Relaxed crystal structures

Sc6O5 (C2/m), relaxed in r2SCAN+rVV10:
{"group": "C2/m", "cell": {"a": 5.456, "b": 9.426, "c": 5.443, "beta": 109.56}, "sites": [["Sc", "4i", 0.2469, 0, 0.7538], ["Sc", "8j", 0.2476, 0.1693, 0.2479], ["O", "2a", 0, 0, 0], ["O", "4g", 0, 0.3334, 0], ["O", "4h", 0, 0.1656, 0.5]]}

ScO (Fm-3m), relaxed in r2SCAN+rVV10:
{"group": "Fm-3m", "cell": {"a": 4.432}, "sites": [["Sc", "4a", 0, 0, 0], ["O", "4b", 0.5, 0.5, 0.5]]}

LiSc3O4 (Pm-3m), relaxed in r2SCAN+rVV10:
{"group": "Pm-3m", "cell": {"a": 4.349}, "sites": [["Li", "1a", 0, 0, 0], ["Sc", "3c", 0, 0.5, 0.5], ["O", "1b", 0.5, 0.5, 0.5], ["O", "3d", 0.5, 0, 0]]}

LiSc3O4 (I4/mmm), relaxed in r2SCAN+rVV10:
{"group": "I4/mmm", "cell": {"a": 4.345, "c": 8.704}, "sites": [["Li", "2a", 0, 0, 0], ["Sc", "2b", 0, 0, 0.5], ["Sc", "4d", 0, 0.5, 0.25], ["O", "4c", 0, 0.5, 0], ["O", "4e", 0, 0, 0.2451]]}
